Relaxed crystal structures

BaLaTi2N4 (P4/nmm), relaxed in r2SCAN:
{"group": "P4/nmm", "origin": 2, "cell": {"a": 3.91, "c": 15.855}, "sites": [["Ba", "2c", 0.25, 0.25, 0.9139], ["La", "2c", 0.25, 0.25, 0.4247], ["Ti", "2c", 0.25, 0.25, 0.2181], ["Ti", "2c", 0.25, 0.25, 0.7008], ["N", "2c", 0.25, 0.25, 0.1031], ["N", "2c", 0.25, 0.25, 0.5813], ["N", "4f", 0.75, 0.25, 0.26]]}

La2ThV2N6 (I4/mmm), relaxed in r2SCAN:
{"group": "I4/mmm", "cell": {"a": 3.891, "c": 19.747}, "sites": [["Th", "2a", 0, 0, 0], ["La", "4e", 0, 0, 0.1795], ["V", "4e", 0, 0, 0.4001], ["N", "4e", 0, 0, 0.3079], ["N", "8g", 0, 0.5, 0.0816]]}

La2ThV2N6 (I4/mmm), relaxed in PBEsol:
{"group": "I4/mmm", "cell": {"a": 3.86, "c": 19.544}, "sites": [["Th", "2a", 0, 0, 0], ["La", "4e", 0, 0, 0.1794], ["V", "4e", 0, 0, 0.4007], ["N", "4e", 0, 0, 0.3078], ["N", "8g", 0, 0.5, 0.0814]]}

La2ZrV2N6 (I4/mmm), relaxed in r2SCAN:
{"group": "I4/mmm", "cell": {"a": 3.809, "c": 19.122}, "sites": [["Zr", "2a", 0, 0, 0], ["La", "4e", 0, 0, 0.1782], ["V", "4e", 0, 0, 0.4084], ["N", "4e", 0, 0, 0.3113], ["N", "8g", 0, 0.5, 0.0736]]}

La2ZrV2N6 (Ccce), relaxed in r2SCAN:
{"group": "Ccce", "origin": 2, "cell": {"a": 5.39, "b": 19.336, "c": 5.393}, "sites": [["La", "8f", 0, 0.0712, 0.25], ["Zr", "4a", 0, 0.25, 0.25], ["V", "8f", 0, 0.6569, 0.25], ["N", "8f", 0, 0.5622, 0.25], ["N", "16i", 0.2195, 0.1756, 0.0308]]}
